Relaxed structures: GaAs0.0625Sb0.9375/AlAs0.625Sb0.375 on AlAs0.375Sb0.625(001)

Each layer is strained to the substrate's lattice, and an alloy is one quasirandom cell.

Bulk AlAs0.625Sb0.375, strained in its (001) plane (AlAs0.625Sb0.375), relaxed in r2SCAN+rVV10:
{"group": "Pm", "cell": {"a": 8.453, "b": 8.453, "c": 11.441, "beta": 90.0}, "sites": [["Al", "1a", 0.0019, 0, 0.5569], ["Al", "1a", 0.0124, 0, 0.0727], ["Al", "1a", 0.4861, 0, 0.0686], ["Al", "1a", 0.4999, 0, 0.5428], ["Al", "1b", 0.0008, 0.5, 0.0825], ["Al", "1b", 0.0136, 0.5, 0.5657], ["Al", "1b", 0.4843, 0.5, 0.5521], ["Al", "1b", 0.4991, 0.5, 0.0778], ["Al", "2c", 0.2375, 0.2358, 0.815], ["Al", "2c", 0.2478, 0.2486, 0.3143], ["Al", "2c", 0.7515, 0.2366, 0.3061], ["Al", "2c", 0.7643, 0.2494, 0.8046], ["As", "1a", 0.2452, 0, 0.9433], ["As", "1a", 0.2464, 0, 0.4321], ["As", "1a", 0.7546, 0, 0.4327], ["As", "1b", 0.2444, 0.5, 0.4309], ["As", "2c", 0.0036, 0.2456, 0.1932], ["As", "2c", 0.0057, 0.2459, 0.6812], ["As", "2c", 0.4958, 0.2457, 0.1928], ["Sb", "1a", 0.7531, 0, 0.9427], ["Sb", "1b", 0.2461, 0.5, 0.9419], ["Sb", "1b", 0.7531, 0.5, 0.433], ["Sb", "1b", 0.7541, 0.5, 0.9426], ["Sb", "2c", 0.4963, 0.2456, 0.6835]]}

A superlattice of the two layers (24 Al, 19 As, 24 Ga and 29 Sb atoms), relaxed in r2SCAN:
96
Lattice="8.4527 0 0 0 8.4527 0 0 0 35.6976" pbc="T T T"
Ga 4.222 4.131 0.747
Ga 0.01 4.218 0.691
Ga 0.082 0.011 0.759
Ga 4.135 0.084 0.814
As 2.097 0.021 2.254
Sb 6.348 0.019 2.272
Sb 2.102 4.21 2.276
Sb 6.355 4.207 2.271
Ga 2.114 6.442 3.718
Ga 2.091 2.014 3.755
Ga 6.364 2.111 3.846
Ga 6.338 6.342 3.805
Sb 4.208 2.095 5.343
Sb 0.019 6.358 5.337
Sb 4.207 6.359 5.338
Sb 0.022 2.094 5.386
Ga 0.019 4.238 6.913
Ga 4.209 4.228 6.9
Ga 0 8.44 6.94
Ga 4.227 8.452 6.927
Sb 2.117 4.229 8.491
Sb 6.337 4.229 8.486
Sb 2.116 8.448 8.491
Sb 6.337 8.448 8.492
Ga 2.114 2.112 10.048
Ga 6.34 2.098 10.068
Ga 2.115 6.339 10.053
Ga 6.338 6.353 10.073
Sb 0.016 2.093 11.63
Sb 4.211 2.093 11.63
Sb 0.016 6.357 11.631
Sb 4.211 6.358 11.628
Ga 0.001 4.225 13.16
Ga 4.226 4.229 13.153
Ga 4.136 8.448 13.242
Ga 0.091 8.451 13.248
Sb 2.118 4.228 14.705
Sb 6.335 4.23 14.715
As 2.117 8.448 14.715
Sb 6.336 8.447 14.727
Ga 2.125 2.021 16.176
Ga 2.113 6.428 16.193
Ga 6.325 2.114 16.269
Ga 6.34 6.337 16.288
Sb 0.022 2.103 17.763
Sb 4.202 2.102 17.812
Sb 0.024 6.348 17.811
Sb 4.203 6.348 17.814
Al 0.001 0.024 19.373
Al 4.225 -0.001 19.408
Al 0.025 4.2 19.373
Al 4.202 4.225 19.406
As 2.096 0.016 20.738
As 6.357 0.015 20.732
As 6.357 4.209 20.742
As 2.096 4.209 20.786
Al 2.103 2.086 22.142
Al 6.349 2.093 22.127
Al 2.022 6.364 22.082
Al 6.429 6.356 22.066
As 4.229 2.061 23.491
As 8.449 2.079 23.495
As 8.448 6.383 23.506
Sb 4.23 6.368 23.555
Al 8.451 4.225 24.779
Al 8.45 0.018 24.946
Al 4.227 4.082 24.9
Al 4.228 0.122 25.059
As 2.075 0.052 26.385
As 6.377 0.053 26.384
Sb 2.073 4.193 26.407
Sb 6.379 4.193 26.407
Al 2.108 6.462 27.805
Al 6.344 6.464 27.801
Al 1.991 2.008 27.928
Al 6.462 2.007 27.924
Sb 4.229 2.076 29.388
As 8.45 2.067 29.404
Sb 4.229 6.379 29.393
Sb 8.449 6.37 29.394
Al 8.445 4.108 30.838
Al -0.001 0.105 30.903
Al 4.234 4.219 30.944
Al 4.228 0.008 31.015
As 2.076 4.188 32.243
As 2.075 0.033 32.296
As 6.38 0.034 32.304
As 6.378 4.19 32.284
Al 1.99 6.327 33.559
Al 6.467 6.348 33.597
Al 2.104 2.121 33.671
Al 6.35 2.101 33.704
As 0.019 2.105 35.043
As 4.208 2.097 35.033
As 0.022 6.348 35.046
Sb 4.211 6.345 35.009
